Relaxed surfaces of Ga4SbAs3 (P3m1)

Miller indices refer to the conventional cell with roughly a = 4.1 Å, c = 13.5 Å. A slab's termination, or an adsorbate's site, needn't be the most stable one. Unless it was free, the lattice is the bulk crystal's, which may come from another functional.

A (10-10) slab (9 As, 12 Ga and 3 Sb atoms), relaxed in r2SCAN+rVV10 with the first 8 atoms held:
24
Lattice="4.0603 0 0 0 13.4217 0 0 0 22.4848" pbc="T T F"
Ga 0 0.003 10.656
Sb 0 2.643 10.656
Ga 0 6.905 10.656
As 0 9.366 10.656
Ga 2.03 3.663 11.828
As 2.03 6.108 11.828
Ga 2.03 10.166 11.828
As 2.03 12.628 11.828
Sb 2.03 2.79 6.636
As 2.03 9.487 7.024
Ga 2.03 0.429 7.649
Ga 2.03 7.244 7.741
Ga 0 3.471 8.151
As 0 6.007 8.319
Ga 0 10.1 8.294
As 0 12.633 8.307
Ga 2.03 6.817 14.201
As 2.03 9.326 14.157
Ga 2.03 13.333 14.206
Sb 2.03 2.619 14.305
Ga 0 10.527 14.761
Ga 0 4.032 14.949
As 0 6.308 15.511
As 0 12.755 15.495

A (11-20) slab (18 As, 24 Ga and 6 Sb atoms), relaxed in r2SCAN+rVV10:
48
Lattice="7.0327 0 0 0 13.4217 0 0 0 24.4309" pbc="T T F"
Sb 5.666 2.625 6.566
As 1.236 6.114 7.031
As 5.77 9.394 7.049
As 1.27 12.633 7.07
Ga 0.764 3.791 7.437
Ga 6.198 0.264 7.609
Ga 6.208 7.141 7.703
Ga 0.815 10.382 7.733
Ga 4.791 3.566 8.896
Sb 2.371 2.613 9.093
Ga 2.299 6.819 9.137
Ga 4.733 10.131 9.145
As 4.658 6.018 9.193
As 2.391 9.298 9.231
As 4.674 12.607 9.2
Ga 2.317 13.381 9.159
Sb 5.865 2.612 11.089
Ga 1.218 3.599 11.226
As 1.168 6.047 11.199
Ga 5.852 6.836 11.225
As 5.875 9.309 11.186
Ga 1.191 10.112 11.245
As 1.181 12.587 11.209
Ga 5.871 13.388 11.222
Ga 4.734 3.599 13.205
As 4.684 6.047 13.232
Ga 2.335 6.836 13.205
As 2.358 9.309 13.245
Ga 4.708 10.112 13.186
As 4.697 12.587 13.222
Ga 2.354 13.388 13.209
Sb 2.348 2.612 13.342
As 1.142 6.018 15.238
As 5.908 9.298 15.2
As 1.158 12.607 15.23
Sb 5.888 2.613 15.338
Ga 5.815 6.819 15.294
Ga 1.217 10.131 15.286
Ga 5.833 13.381 15.272
Ga 1.274 3.566 15.535
Ga 2.692 7.141 16.728
Ga 4.331 10.382 16.698
Ga 2.682 0.264 16.822
Ga 4.28 3.791 16.994
As 4.752 6.114 17.4
As 2.254 9.394 17.382
As 4.787 12.633 17.36
Sb 2.15 2.625 17.865

A (11-21) slab (18 As, 24 Ga and 6 Sb atoms), relaxed in r2SCAN+rVV10 with the first 18 atoms held:
48
Lattice="7.0327 0 0 3.5164 13.5744 0 0 0 26.1715" pbc="T T F"
Sb 5.861 1.703 11.002
Ga 1.172 2.711 11.155
As 8.205 5.128 11.52
Ga 5.861 5.916 11.64
As 5.861 8.35 12.008
Ga 8.205 9.141 12.127
As 8.205 11.575 12.495
Ga 5.861 12.362 12.615
Sb 2.344 1.399 13.01
Ga 4.688 2.407 13.162
As 4.688 4.825 13.528
Ga 2.344 5.613 13.647
As 2.344 8.046 14.015
Ga 4.688 8.837 14.135
As 4.688 11.271 14.503
Ga 9.377 12.059 14.622
Sb 5.861 1.095 15.017
Ga 1.172 2.104 15.169
As 8.142 5.662 7.451
Ga 7.192 3.463 7.93
As 5.737 9.081 7.903
Ga 6.17 6.76 8.239
As 8.308 12.254 8.405
Sb 2.364 2.098 8.736
Ga 7.835 9.925 8.707
Ga 4.905 3.028 8.931
Ga 6.173 13.097 9.11
As 4.609 5.419 9.548
Ga 2.246 6.177 9.583
As 2.366 8.616 10.017
Ga 4.719 9.429 10.104
As 4.638 11.868 10.519
Ga 9.334 12.67 10.604
As 8.172 4.514 15.493
Ga 5.81 5.265 15.701
As 5.929 7.721 15.945
Ga 8.262 8.553 16.175
As 8.222 11.021 16.525
Ga 5.864 11.81 16.654
Ga 2.763 5.31 17.125
Sb 2.224 0.841 17.265
Ga 4.882 1.876 17.368
Ga 4.355 8.523 17.598
As 4.844 4.314 17.742
As 2.272 7.447 18.096
Ga 9.943 11.885 18.072
As 4.883 10.619 18.575
Sb 6.811 0.768 18.962

A (10-16) slab (36 As, 48 Ga and 12 Sb atoms), relaxed in r2SCAN+rVV10 with the first 32 atoms held:
96
Lattice="8.1207 0 0 4.0603 25.0055 0 0 0 24.3003" pbc="T T F"
Ga 4.06 2.455 10.915
Ga 8.121 2.455 10.915
Ga 6.091 14.846 11.09
Ga 10.151 14.846 11.09
Ga 4.06 21.756 11.147
Ga 8.121 21.756 11.147
As 6.091 23.172 11.105
As 10.151 23.172 11.105
Ga 2.03 9.15 11.309
Ga 6.091 9.15 11.309
As 4.06 10.567 11.266
As 8.121 10.567 11.266
As 4.06 4.862 11.498
As 8.121 4.862 11.498
Sb 6.091 17.372 11.488
Sb 10.151 17.372 11.488
Ga 2.03 5.422 12.802
Ga 6.091 5.422 12.802
As 4.06 1.134 12.992
As 8.121 1.134 12.992
Ga 4.06 17.813 12.978
Ga 8.121 17.813 12.978
Ga 6.091 24.723 13.035
Ga 10.151 24.723 13.035
Ga 4.06 12.117 13.196
Ga 8.121 12.117 13.196
As 6.091 13.534 13.153
As 10.151 13.534 13.153
As 2.03 7.829 13.385
As 6.091 7.829 13.385
Sb 4.06 20.338 13.375
Sb 8.121 20.338 13.375
As 6.08 17.407 7.192
As 10.158 17.39 7.176
As 4.075 4.856 7.292
As 8.108 4.879 7.318
Sb 2.078 11.495 7.311
Sb 6.041 11.494 7.315
As 4.044 24.239 7.537
As 8.14 24.236 7.543
Ga 6.885 9.122 7.718
Ga 9.353 9.124 7.713
Ga 4.848 22.032 7.802
Ga 7.336 22.028 7.806
Ga 8.112 16.277 7.929
Ga 2.026 3.754 8.013
Ga 4.065 16.253 7.958
Ga 6.096 3.713 8.052
Ga 10.154 24.42 8.937
Ga 6.09 24.575 8.935
Ga 4.058 11.591 8.991
Ga 8.122 11.668 8.97
Ga 6.085 18.787 9.238
Ga 10.152 18.799 9.179
As 4.062 20.214 9.224
As 8.115 20.207 9.23
Ga 4.059 6.17 9.377
Ga 8.124 6.169 9.439
As 2.03 7.583 9.413
As 6.093 7.578 9.418
As 2.029 1.943 9.648
As 6.092 1.874 9.641
Sb 4.061 14.21 9.605
Sb 8.12 14.238 9.6
Ga 8.121 8.144 14.734
As 6.088 4.046 14.775
Ga 4.06 8.271 14.776
As 2.032 3.951 14.85
Ga 4.111 2.613 14.988
Ga 8.069 2.616 14.988
As 8.121 16.457 14.968
Ga 10.151 20.689 14.951
Ga 6.091 20.798 14.964
As 4.061 16.301 15.061
As 8.122 10.584 15.169
Ga 6.182 14.974 15.159
Ga 10.06 14.974 15.162
As 4.06 10.81 15.344
Sb 10.152 23.304 15.308
Sb 6.09 23.475 15.436
Ga 10.017 11.749 16.11
Ga 6.225 11.75 16.108
Ga 2.033 5.883 16.296
Ga 6.084 5.923 16.292
Ga 4.065 18.308 16.414
Ga 8.115 18.384 16.427
Ga 8.214 24.577 16.392
Ga 12.088 24.58 16.393
As 4.05 7.092 16.952
As 8.128 7.073 16.955
As 6.071 19.526 17.084
As 10.169 19.502 17.102
As 6.856 13.766 17.253
As 9.385 13.765 17.255
Sb 4.636 1.809 17.522
Sb 7.547 1.812 17.522
